Relaxed structures from a DFT study of W at the Σ3 (112)[1-10] symmetric tilt grain boundary in fcc Ir

They can include metastable forms and reference structures, such as a clean host or a free molecule. Learned potentials proposed many of the starting structures, and made any amorphous part.

A periodic cell (Ir127W), relaxed in r2SCAN with the first 16 atoms held:
128
Lattice="5.4376 6.6597 0 -5.4376 6.6597 0 0 0 25.5687" pbc="T T T"
Ir -0.68 1.606 0.54
Ir -3.399 8.266 0.54
Ir -0.68 8.266 0.54
Ir 2.039 8.266 0.54
Ir -4.758 6.097 1.374
Ir -2.039 6.097 1.374
Ir 0.68 6.098 1.374
Ir 3.399 6.097 1.374
Ir -2.039 2.767 24.195
Ir 0.68 2.768 24.195
Ir -2.039 9.427 24.195
Ir 0.68 9.427 24.195
Ir -3.399 4.936 25.029
Ir -0.68 4.936 25.029
Ir 2.039 4.936 25.029
Ir -0.68 11.596 25.029
Ir -0.681 3.859 2.023
Ir 2.039 3.859 2.011
Ir -0.681 10.519 2.006
Ir 2.038 10.519 2.011
Ir 0.682 1.66 2.84
Ir -2.037 8.321 2.841
Ir 0.681 8.321 2.841
Ir 3.4 8.319 2.841
Ir -3.402 6.092 3.695
Ir -0.681 6.094 3.695
Ir 2.039 6.092 3.696
Ir 4.756 6.09 3.697
Ir -2.04 3.875 4.394
Ir 0.678 3.875 4.395
Ir -2.038 10.534 4.394
Ir 0.675 10.534 4.394
Ir -0.682 1.665 5.219
Ir -3.398 8.32 5.215
Ir -0.682 8.326 5.22
Ir 2.035 8.32 5.216
Ir -4.761 6.107 6.035
Ir -2.043 6.111 6.03
Ir 0.679 6.111 6.03
Ir 3.397 6.107 6.035
Ir 2.028 3.876 6.729
Ir 2.045 10.536 6.729
Ir -0.682 3.875 6.753
Ir -0.681 10.537 6.761
Ir 0.681 1.659 7.567
Ir -2.041 8.323 7.565
Ir 0.676 8.323 7.565
Ir 3.392 8.319 7.567
Ir -3.4 6.108 8.389
Ir -0.682 6.081 8.372
Ir 2.035 6.108 8.389
Ir 4.755 6.102 8.39
Ir -2.049 3.886 9.085
Ir 0.684 3.887 9.085
Ir -2.026 10.554 9.13
Ir 0.66 10.554 9.13
Ir -0.686 1.661 9.947
Ir -3.396 8.335 9.933
Ir -0.686 8.327 9.935
Ir 2.026 8.334 9.934
Ir -4.767 6.123 10.767
Ir -2.04 6.112 10.753
Ir 0.675 6.112 10.753
Ir 3.402 6.123 10.766
Ir -0.683 3.887 11.416
Ir 2.03 3.884 11.421
Ir 2.041 10.543 11.422
W -0.683 10.508 11.456
Ir 0.676 1.718 12.243
Ir -2.054 8.365 12.228
Ir 0.687 8.364 12.227
Ir 3.395 8.377 12.243
Ir -2.052 5.065 13.324
Ir 0.683 5.064 13.324
Ir 3.415 5.067 13.322
Ir 0.654 11.727 13.322
Ir -3.398 7.239 14.174
Ir -0.683 7.229 14.153
Ir 2.031 7.238 14.174
Ir 4.754 7.228 14.162
Ir -2.042 2.811 14.795
Ir 0.677 2.811 14.794
Ir -2.039 9.468 14.793
Ir 0.674 9.469 14.793
Ir -3.394 5.008 15.638
Ir -0.684 5.005 15.622
Ir 2.025 5.008 15.638
Ir -0.684 11.662 15.626
Ir -4.759 7.235 16.488
Ir -2.039 7.236 16.486
Ir 0.675 7.236 16.486
Ir 3.396 7.234 16.488
Ir -0.682 2.79 17.18
Ir 2.039 2.79 17.181
Ir 2.034 9.45 17.181
Ir -0.682 9.453 17.182
Ir -2.041 5 18.002
Ir 0.678 5 18.002
Ir 3.397 5.001 18.003
Ir 0.677 11.661 18.003
Ir -3.401 7.211 18.825
Ir -0.682 7.213 18.826
Ir 2.037 7.211 18.824
Ir 4.756 7.212 18.821
Ir -2.041 2.788 19.533
Ir 0.678 2.788 19.533
Ir -2.04 9.447 19.534
Ir 0.678 9.448 19.534
Ir -0.682 4.999 20.349
Ir -3.4 4.999 20.355
Ir 2.037 4.999 20.355
Ir -0.682 11.659 20.355
Ir -4.76 7.211 21.175
Ir -2.041 7.211 21.175
Ir 0.678 7.211 21.175
Ir 3.397 7.21 21.175
Ir -0.681 2.767 21.871
Ir 2.037 2.767 21.872
Ir -0.681 9.426 21.872
Ir 2.038 9.426 21.871
Ir -2.038 4.994 22.728
Ir 0.68 4.995 22.728
Ir 3.399 4.994 22.728
Ir 0.681 11.654 22.728
Ir -3.4 7.191 23.561
Ir -0.68 7.191 23.56
Ir 2.039 7.191 23.561
Ir 4.758 7.191 23.558

A periodic cell (Ir127W), relaxed in r2SCAN with the first 16 atoms held:
128
Lattice="5.4376 6.6597 0 -5.4376 6.6597 0 0 0 25.5687" pbc="T T T"
Ir -0.68 1.606 0.54
Ir -3.399 8.266 0.54
Ir -0.68 8.266 0.54
Ir 2.039 8.266 0.54
Ir -4.758 6.097 1.374
Ir -2.039 6.097 1.374
Ir 0.68 6.098 1.374
Ir 3.399 6.097 1.374
Ir -2.039 2.767 24.195
Ir 0.68 2.768 24.195
Ir -2.039 9.427 24.195
Ir 0.68 9.427 24.195
Ir -3.399 4.936 25.029
Ir -0.68 4.936 25.029
Ir 2.039 4.936 25.029
Ir -0.68 11.596 25.029
Ir -0.68 3.863 2.01
Ir 2.039 3.862 2.007
Ir -0.68 10.519 2.006
Ir 2.038 10.521 2.007
Ir 0.681 1.663 2.839
Ir -2.037 8.324 2.839
Ir 0.681 8.325 2.839
Ir 3.401 8.323 2.839
Ir -3.399 6.095 3.698
Ir -0.681 6.1 3.7
Ir 2.036 6.095 3.698
Ir 4.756 6.101 3.702
Ir -2.039 3.882 4.39
Ir 0.677 3.882 4.39
Ir -2.041 10.539 4.395
Ir 0.678 10.54 4.395
Ir -0.682 1.669 5.217
Ir -3.407 8.332 5.199
Ir -0.681 8.33 5.22
Ir 2.043 8.331 5.199
Ir -4.756 6.117 6.039
Ir -2.039 6.117 6.035
Ir 0.675 6.117 6.035
Ir 3.392 6.117 6.039
Ir -0.682 3.864 6.741
Ir 2.036 3.885 6.748
Ir 2.039 10.544 6.748
Ir -0.682 10.536 6.751
Ir 0.679 1.671 7.567
Ir -2.034 8.33 7.582
Ir 0.669 8.33 7.582
Ir 3.394 8.33 7.568
Ir -3.39 6.137 8.383
Ir -0.683 6.136 8.41
Ir 2.025 6.137 8.384
Ir 4.756 6.122 8.396
Ir -2.044 3.906 9.084
Ir 0.679 3.907 9.084
Ir -2.036 10.55 9.088
Ir 0.67 10.55 9.089
Ir -0.686 1.676 9.946
Ir -3.388 8.339 9.946
Ir 2.017 8.339 9.947
W -0.685 8.327 9.983
Ir -4.753 6.144 10.769
Ir -2.037 6.146 10.762
Ir 0.671 6.146 10.763
Ir 3.389 6.144 10.768
Ir -0.684 3.898 11.4
Ir 2.046 3.889 11.414
Ir 2.023 10.548 11.414
Ir -0.684 10.586 11.391
Ir 0.678 1.736 12.245
Ir 3.393 8.395 12.245
Ir -2.051 8.43 12.254
Ir 0.684 8.43 12.254
Ir -2.044 5.054 13.32
Ir 0.674 5.054 13.32
Ir 3.393 5.05 13.329
Ir 0.675 11.71 13.329
Ir -0.684 7.227 14.142
Ir -3.407 7.213 14.16
Ir 2.039 7.213 14.16
Ir 4.754 7.218 14.152
Ir -2.043 2.797 14.794
Ir 0.677 2.797 14.794
Ir -2.043 9.459 14.809
Ir 0.677 9.459 14.809
Ir -3.399 4.991 15.632
Ir -0.685 4.998 15.623
Ir 2.029 4.991 15.631
Ir -0.685 11.655 15.628
Ir -4.76 7.224 16.479
Ir -2.041 7.226 16.477
Ir 0.676 7.226 16.477
Ir 3.395 7.224 16.479
Ir -0.683 2.781 17.181
Ir 2.036 2.781 17.182
Ir -0.682 9.44 17.19
Ir 2.037 9.44 17.182
Ir -2.041 4.994 18
Ir 0.677 4.994 18
Ir 3.396 4.994 18.002
Ir 0.678 11.653 18.002
Ir -3.402 7.206 18.818
Ir -0.682 7.205 18.818
Ir 2.037 7.206 18.818
Ir 4.755 7.206 18.817
Ir -2.04 2.782 19.535
Ir 0.677 2.782 19.535
Ir -2.042 9.441 19.535
Ir 0.679 9.442 19.535
Ir -3.4 4.995 20.353
Ir -0.682 4.995 20.351
Ir 2.036 4.995 20.353
Ir -0.682 11.655 20.353
Ir -4.759 7.207 21.171
Ir -2.041 7.207 21.172
Ir 0.678 7.207 21.172
Ir 3.397 7.207 21.171
Ir -0.681 2.764 21.872
Ir 2.037 2.764 21.872
Ir -0.681 9.423 21.87
Ir 2.038 9.423 21.871
Ir -2.039 4.993 22.727
Ir 0.681 4.994 22.728
Ir 3.399 4.993 22.727
Ir 0.68 11.653 22.727
Ir -3.4 7.191 23.558
Ir -0.681 7.191 23.559
Ir 2.038 7.191 23.558
Ir 4.757 7.191 23.558

A periodic cell (Ir127W), relaxed in r2SCAN with the first 16 atoms held:
128
Lattice="5.4376 6.6597 0 -5.4376 6.6597 0 0 0 25.5687" pbc="T T T"
Ir -0.68 1.606 0.54
Ir -3.399 8.266 0.54
Ir -0.68 8.266 0.54
Ir 2.039 8.266 0.54
Ir -4.758 6.097 1.374
Ir -2.039 6.097 1.374
Ir 0.68 6.098 1.374
Ir 3.399 6.097 1.374
Ir -2.039 2.767 24.195
Ir 0.68 2.768 24.195
Ir -2.039 9.427 24.195
Ir 0.68 9.427 24.195
Ir -3.399 4.936 25.029
Ir -0.68 4.936 25.029
Ir 2.039 4.936 25.029
Ir -0.68 11.596 25.029
Ir -0.679 3.861 2.011
Ir 2.038 3.86 2.005
Ir -0.68 10.519 2.006
Ir 2.037 10.521 2.011
Ir 0.683 1.66 2.84
Ir -2.037 8.327 2.844
Ir 0.68 8.319 2.84
Ir 3.4 8.327 2.843
Ir -3.401 6.097 3.697
Ir -0.68 6.098 3.697
Ir 2.036 6.093 3.701
Ir 4.757 6.093 3.701
Ir -2.04 3.878 4.399
Ir 0.668 3.876 4.373
Ir -2.04 10.538 4.397
Ir 0.689 10.536 4.373
Ir -0.678 1.665 5.22
Ir -3.398 8.327 5.219
Ir -0.684 8.327 5.219
Ir 2.034 8.325 5.221
Ir -4.758 6.115 6.039
Ir -2.041 6.09 6.025
Ir 0.676 6.115 6.039
Ir 3.396 6.105 6.033
Ir -0.679 3.876 6.753
Ir 2.046 3.88 6.765
Ir -0.692 10.539 6.766
Ir 2.033 10.535 6.753
Ir 0.688 1.68 7.558
Ir -2.042 8.34 7.582
Ir 0.667 8.339 7.559
Ir 3.396 8.32 7.57
Ir -3.405 6.106 8.391
Ir -0.679 6.107 8.391
Ir 2.043 6.097 8.401
Ir 4.749 6.096 8.401
Ir -2.041 3.889 9.091
Ir 0.691 3.888 9.09
Ir 0.666 10.548 9.091
W -2.041 10.56 9.109
Ir -0.682 1.658 9.942
Ir -3.396 8.325 9.937
Ir -0.691 8.325 9.937
Ir 2.032 8.317 9.942
Ir -4.776 6.104 10.781
Ir -2.042 6.115 10.761
Ir 0.691 6.105 10.782
Ir 3.396 6.115 10.762
Ir -0.68 3.883 11.416
Ir 2.043 3.864 11.42
Ir -0.69 10.523 11.419
Ir 2.034 10.543 11.417
Ir 0.668 1.709 12.242
Ir -2.042 8.369 12.241
Ir 0.686 8.369 12.242
Ir 3.396 8.393 12.253
Ir -2.044 5.064 13.324
Ir 0.669 5.074 13.329
Ir 3.394 5.06 13.326
Ir 0.681 11.733 13.329
Ir -3.402 7.23 14.164
Ir -0.683 7.231 14.164
Ir 2.04 7.229 14.165
Ir 4.751 7.229 14.165
Ir -2.042 2.809 14.798
Ir 0.677 2.808 14.791
Ir -2.042 9.465 14.791
Ir 0.677 9.468 14.792
Ir -3.403 5.004 15.626
Ir -0.683 5.004 15.626
Ir 2.034 5.003 15.626
Ir -0.683 11.662 15.626
Ir -4.76 7.233 16.486
Ir -2.041 7.232 16.485
Ir 0.678 7.233 16.486
Ir 3.397 7.232 16.486
Ir -0.682 2.789 17.181
Ir 2.036 2.788 17.18
Ir -0.682 9.448 17.181
Ir 2.037 9.449 17.181
Ir -2.04 4.999 18.001
Ir 0.678 5 18.002
Ir 3.397 5 18.001
Ir 0.679 11.659 18.002
Ir -3.401 7.21 18.823
Ir -0.681 7.21 18.822
Ir 2.037 7.211 18.823
Ir 4.756 7.211 18.823
Ir -2.041 2.788 19.534
Ir 0.679 2.787 19.533
Ir -2.041 9.447 19.533
Ir 0.678 9.447 19.533
Ir -3.401 4.999 20.354
Ir -0.681 4.999 20.354
Ir 2.038 4.999 20.353
Ir -0.682 11.658 20.353
Ir -4.759 7.21 21.175
Ir -2.04 7.21 21.174
Ir 0.678 7.21 21.175
Ir 3.397 7.21 21.174
Ir -0.681 2.766 21.871
Ir 2.038 2.766 21.871
Ir -0.682 9.426 21.871
Ir 2.038 9.426 21.871
Ir -2.038 4.994 22.728
Ir 0.68 4.994 22.728
Ir 3.4 4.994 22.728
Ir 0.681 11.654 22.728
Ir -3.399 7.191 23.56
Ir -0.68 7.191 23.56
Ir 2.039 7.191 23.56
Ir 4.757 7.191 23.56

A periodic cell (Ir127W), relaxed in r2SCAN with the first 16 atoms held:
128
Lattice="5.4376 6.6597 0 -5.4376 6.6597 0 0 0 25.5687" pbc="T T T"
Ir -0.68 1.606 0.54
Ir -3.399 8.266 0.54
Ir -0.68 8.266 0.54
Ir 2.039 8.266 0.54
Ir -4.758 6.097 1.374
Ir -2.039 6.097 1.374
Ir 0.68 6.098 1.374
Ir 3.399 6.097 1.374
Ir -2.039 2.767 24.195
Ir 0.68 2.768 24.195
Ir -2.039 9.427 24.195
Ir 0.68 9.427 24.195
Ir -3.399 4.936 25.029
Ir -0.68 4.936 25.029
Ir 2.039 4.936 25.029
Ir -0.68 11.596 25.029
Ir -0.68 3.861 2.009
Ir 2.039 3.862 2.008
Ir -0.68 10.522 2.008
Ir 2.038 10.521 2.008
Ir 0.68 1.666 2.84
Ir -2.037 8.328 2.837
Ir 0.683 8.326 2.84
Ir 3.401 8.323 2.84
Ir -3.4 6.101 3.694
Ir -0.681 6.101 3.694
Ir 2.041 6.101 3.697
Ir 4.754 6.101 3.697
Ir -2.04 3.883 4.391
Ir 0.681 3.884 4.392
Ir -2.04 10.546 4.396
Ir 0.676 10.544 4.393
Ir -0.68 1.674 5.22
Ir -3.4 8.336 5.214
Ir -0.681 8.337 5.214
Ir 2.037 8.333 5.22
Ir -4.745 6.122 6.009
Ir -2.041 6.123 6.031
Ir 0.664 6.122 6.008
Ir 3.397 6.123 6.043
Ir -0.678 3.887 6.748
Ir 2.04 3.892 6.747
Ir 2.034 10.547 6.748
Ir -0.684 10.551 6.747
Ir 0.677 1.676 7.571
Ir -2.041 8.321 7.562
Ir 0.678 8.335 7.571
Ir 3.396 8.335 7.569
Ir -3.407 6.129 8.379
Ir -0.677 6.129 8.38
Ir 2.056 6.13 8.42
Ir 4.735 6.13 8.421
Ir -2.041 3.916 9.082
Ir 0.689 3.93 9.076
Ir -2.041 10.576 9.094
Ir 0.667 10.589 9.076
Ir -0.686 1.677 9.947
Ir -3.406 8.341 9.942
Ir -0.684 8.34 9.942
Ir 2.034 8.336 9.948
Ir -4.778 6.132 10.767
Ir -2.042 6.143 10.777
Ir 0.695 6.132 10.769
W 3.396 6.18 10.795
Ir -0.678 3.909 11.397
Ir 2.032 3.899 11.4
Ir -0.681 10.558 11.401
Ir 2.031 10.569 11.397
Ir -2.043 8.394 12.241
Ir 0.666 1.724 12.252
Ir 0.686 8.383 12.252
Ir 3.395 8.416 12.253
Ir -2.044 5.039 13.324
Ir 0.679 5.038 13.329
Ir 3.394 5.034 13.33
Ir 0.671 11.698 13.328
Ir 2.036 7.205 14.148
Ir 4.754 7.205 14.148
Ir -3.401 7.21 14.152
Ir -0.685 7.21 14.152
Ir -2.042 2.786 14.812
Ir 0.678 2.784 14.801
Ir -2.042 9.435 14.81
Ir 0.675 9.444 14.801
Ir -3.405 4.985 15.625
Ir -0.683 4.985 15.625
Ir 2.036 4.982 15.63
Ir -0.686 11.642 15.63
Ir -4.761 7.215 16.481
Ir -2.041 7.212 16.481
Ir 0.679 7.215 16.48
Ir 3.397 7.216 16.474
Ir -0.681 2.772 17.185
Ir 2.038 2.772 17.185
Ir -0.683 9.431 17.185
Ir 2.035 9.432 17.185
Ir -2.041 4.986 18
Ir 0.676 4.985 18.004
Ir 3.397 4.986 18.003
Ir 0.679 11.645 18.004
Ir -3.401 7.198 18.819
Ir -0.681 7.199 18.819
Ir 2.037 7.199 18.818
Ir 4.755 7.198 18.818
Ir -2.041 2.776 19.535
Ir 0.678 2.776 19.536
Ir -2.041 9.435 19.536
Ir 0.678 9.435 19.536
Ir -3.401 4.989 20.353
Ir -0.682 4.99 20.352
Ir 2.037 4.99 20.354
Ir -0.682 11.65 20.354
Ir -4.759 7.203 21.172
Ir -2.04 7.203 21.172
Ir 0.679 7.203 21.172
Ir 3.397 7.203 21.172
Ir -0.682 2.759 21.872
Ir 2.037 2.76 21.872
Ir -0.681 9.419 21.872
Ir 2.038 9.419 21.872
Ir -2.039 4.99 22.728
Ir 0.68 4.99 22.727
Ir 3.399 4.991 22.728
Ir 0.681 11.65 22.728
Ir -3.4 7.19 23.559
Ir -0.68 7.19 23.559
Ir 2.039 7.189 23.559
Ir 4.757 7.189 23.559

A periodic cell (Ir127W), relaxed in r2SCAN with the first 16 atoms held:
128
Lattice="5.4376 6.6597 0 -5.4376 6.6597 0 0 0 25.5687" pbc="T T T"
Ir -0.68 1.606 0.54
Ir -3.399 8.266 0.54
Ir -0.68 8.266 0.54
Ir 2.039 8.266 0.54
Ir -4.758 6.097 1.374
Ir -2.039 6.097 1.374
Ir 0.68 6.098 1.374
Ir 3.399 6.097 1.374
Ir -2.039 2.767 24.195
Ir 0.68 2.768 24.195
Ir -2.039 9.427 24.195
Ir 0.68 9.427 24.195
Ir -3.399 4.936 25.029
Ir -0.68 4.936 25.029
Ir 2.039 4.936 25.029
Ir -0.68 11.596 25.029
Ir -0.68 3.861 2.008
Ir 2.039 3.86 2.008
Ir -0.681 10.521 2.008
Ir 2.038 10.521 2.008
Ir 0.681 1.663 2.839
Ir -2.037 8.322 2.838
Ir 0.682 8.322 2.839
Ir 3.401 8.324 2.845
Ir -3.4 6.096 3.697
Ir -0.682 6.096 3.697
Ir 2.038 6.096 3.699
Ir 4.755 6.096 3.699
Ir -2.041 3.881 4.39
Ir 0.679 3.879 4.389
Ir -2.041 10.538 4.389
Ir 0.677 10.539 4.389
Ir -0.68 1.668 5.213
Ir -3.398 8.33 5.213
Ir -0.683 8.33 5.213
Ir 2.036 8.327 5.213
Ir -4.76 6.113 6.032
Ir -2.041 6.118 6.037
Ir 0.677 6.113 6.032
Ir 3.397 6.114 6.039
Ir -0.682 3.883 6.739
Ir 2.037 10.543 6.74
Ir 2.037 3.879 6.75
Ir -0.682 10.539 6.75
Ir 0.665 1.67 7.543
Ir 0.689 8.33 7.543
Ir -2.042 8.328 7.566
Ir 3.396 8.325 7.564
Ir -3.398 6.119 8.39
Ir -0.687 6.119 8.39
Ir 2.031 6.119 8.393
Ir 4.76 6.119 8.392
Ir -2.042 3.881 9.068
Ir 0.675 3.901 9.083
Ir -2.042 10.558 9.084
Ir 0.68 10.561 9.083
Ir -0.683 1.678 9.941
Ir 2.03 8.337 9.941
Ir -3.399 8.327 9.955
Ir -0.692 8.326 9.956
Ir 3.395 6.139 10.77
Ir -4.747 6.162 10.771
Ir -2.043 6.157 10.791
Ir 0.662 6.163 10.77
Ir -0.685 3.905 11.4
Ir 2.047 3.888 11.408
Ir -0.697 10.547 11.408
Ir 2.036 10.565 11.4
Ir 0.679 1.74 12.247
Ir 0.673 8.4 12.247
Ir 3.395 8.393 12.246
W -2.043 8.41 12.255
Ir 3.394 5.049 13.33
Ir -2.044 5.067 13.321
Ir 0.677 5.054 13.322
Ir 0.671 11.714 13.322
Ir -3.411 7.221 14.145
Ir -0.675 7.221 14.145
Ir 2.03 7.221 14.156
Ir 4.758 7.222 14.156
Ir -2.043 2.8 14.789
Ir 0.675 2.8 14.801
Ir -2.042 9.472 14.818
Ir 0.678 9.46 14.801
Ir -3.4 4.996 15.628
Ir -0.689 4.997 15.628
Ir 2.032 4.996 15.63
Ir -0.683 11.656 15.63
Ir -4.766 7.229 16.497
Ir -2.042 7.232 16.473
Ir 0.681 7.229 16.497
Ir 3.395 7.225 16.481
Ir -0.685 2.783 17.181
Ir 2.03 2.777 17.192
Ir -0.676 9.437 17.192
Ir 2.039 9.443 17.181
Ir -2.041 4.996 17.999
Ir 0.676 4.994 18.003
Ir 3.396 4.993 18.002
Ir 0.679 11.653 18.003
Ir -3.4 7.207 18.822
Ir -0.684 7.206 18.823
Ir 2.036 7.207 18.82
Ir 4.755 7.206 18.82
Ir -2.041 2.783 19.536
Ir 0.676 2.783 19.538
Ir -2.041 9.443 19.538
Ir 0.68 9.442 19.538
Ir -3.401 4.995 20.354
Ir -0.683 4.995 20.354
Ir 2.036 4.995 20.354
Ir -0.682 11.655 20.354
Ir -4.76 7.206 21.175
Ir -2.041 7.206 21.174
Ir 0.678 7.207 21.175
Ir 3.396 7.207 21.168
Ir -0.682 2.763 21.873
Ir 2.037 2.764 21.873
Ir -0.681 9.424 21.873
Ir 2.038 9.423 21.873
Ir -2.039 4.993 22.728
Ir 0.681 4.993 22.729
Ir 3.399 4.994 22.728
Ir 0.679 11.652 22.729
Ir -3.399 7.191 23.559
Ir -0.68 7.191 23.56
Ir 2.038 7.191 23.56
Ir 4.757 7.191 23.56

A slab (Ir127W), relaxed in r2SCAN with the first 16 atoms held:
128
Lattice="5.4376 6.6597 0 -5.4376 6.6597 0 0 0 37.24" pbc="T T F"
Ir -2.042 2.775 17.245
Ir 0.677 2.776 17.245
Ir -2.042 9.435 17.245
Ir 0.677 9.435 17.245
Ir -3.402 4.942 18.081
Ir -0.683 4.942 18.081
Ir 2.036 4.942 18.081
Ir -0.683 11.602 18.081
Ir -0.683 1.612 19.157
Ir -3.402 8.273 19.157
Ir -0.683 8.272 19.157
Ir 2.036 8.272 19.157
Ir -4.761 6.105 19.993
Ir -2.042 6.105 19.993
Ir 0.677 6.106 19.993
Ir 3.396 6.105 19.993
Ir -2.045 5.098 6.495
Ir 0.674 5.098 6.495
Ir 3.393 5.098 6.495
Ir 0.674 11.758 6.495
Ir -3.404 7.229 7.211
Ir -0.685 7.229 7.211
Ir 2.033 7.229 7.211
Ir 4.752 7.229 7.211
Ir -2.045 2.768 7.836
Ir 0.674 2.768 7.836
Ir -2.045 9.428 7.837
Ir 0.674 9.428 7.837
Ir -3.405 4.985 8.716
Ir -0.686 4.985 8.716
Ir 2.032 4.985 8.716
Ir -0.686 11.645 8.716
Ir -4.764 7.242 9.529
Ir -2.045 7.242 9.529
Ir 0.674 7.242 9.529
Ir 3.392 7.242 9.529
Ir -0.685 2.787 10.232
Ir 2.033 2.787 10.233
Ir -0.685 9.447 10.232
Ir 2.034 9.447 10.233
Ir -2.044 4.992 11.042
Ir 0.675 4.992 11.042
Ir 3.394 4.992 11.042
Ir 0.675 11.652 11.042
Ir -3.403 7.212 11.854
Ir -0.684 7.212 11.854
Ir 2.034 7.212 11.854
Ir 4.753 7.212 11.854
Ir -2.043 2.788 12.585
Ir 0.676 2.788 12.585
Ir -2.043 9.448 12.586
Ir 0.676 9.448 12.586
Ir -3.404 5.007 13.41
Ir -0.685 5.007 13.409
Ir 2.034 5.007 13.41
Ir -0.685 11.666 13.409
Ir -4.761 7.216 14.216
Ir -2.043 7.215 14.217
Ir 0.677 7.215 14.217
Ir 3.395 7.215 14.216
Ir -0.683 2.772 14.918
Ir 2.035 2.772 14.918
Ir -0.683 9.432 14.917
Ir 2.035 9.432 14.918
Ir -2.042 5.004 15.782
Ir 0.677 5.004 15.782
Ir 3.396 5.004 15.782
Ir 0.677 11.664 15.782
Ir -3.402 7.197 16.61
Ir -0.683 7.197 16.61
Ir 2.036 7.197 16.61
Ir 4.755 7.197 16.608
Ir -0.683 3.868 20.627
Ir 2.036 3.868 20.627
Ir -0.683 10.525 20.625
Ir 2.035 10.527 20.627
Ir 0.678 1.673 21.457
Ir -2.041 8.335 21.453
Ir 0.676 8.335 21.453
Ir 3.395 8.333 21.457
Ir -3.401 6.1 22.319
Ir -0.684 6.106 22.322
Ir 2.034 6.1 22.319
Ir 4.754 6.107 22.323
Ir -2.042 3.889 23.022
Ir 0.676 3.889 23.023
Ir -2.043 10.546 23.022
Ir 0.676 10.546 23.022
Ir -0.685 1.677 23.837
Ir -3.409 8.34 23.809
Ir -0.685 8.338 23.834
Ir 2.039 8.339 23.81
Ir -4.758 6.118 24.657
Ir -2.04 6.119 24.654
Ir 0.673 6.118 24.654
Ir 3.391 6.118 24.657
Ir -0.684 3.866 25.374
Ir 2.036 3.884 25.391
Ir -0.685 10.537 25.387
Ir 2.033 10.543 25.39
Ir 0.676 1.664 26.201
Ir -2.037 8.327 26.201
Ir 0.668 8.327 26.2
Ir 3.392 8.324 26.202
Ir -3.391 6.136 27
Ir -0.685 6.14 27.025
Ir 2.021 6.136 27
Ir 4.753 6.122 27.012
Ir -2.049 3.917 27.71
Ir 0.677 3.918 27.71
Ir -2.033 10.555 27.72
Ir 0.662 10.554 27.72
Ir -0.685 1.667 28.523
Ir -3.378 8.314 28.527
Ir 2.006 8.315 28.527
W -0.685 8.341 28.591
Ir -4.745 6.105 29.385
Ir -2.041 6.102 29.371
Ir 0.671 6.103 29.373
Ir 3.375 6.104 29.385
Ir -0.684 3.899 30.015
Ir 2.056 3.878 30.047
Ir 2.012 10.538 30.047
Ir -0.685 10.577 30.06
Ir 0.66 1.767 30.737
Ir 3.409 8.426 30.736
Ir -2.029 8.437 30.769
Ir 0.659 8.436 30.77
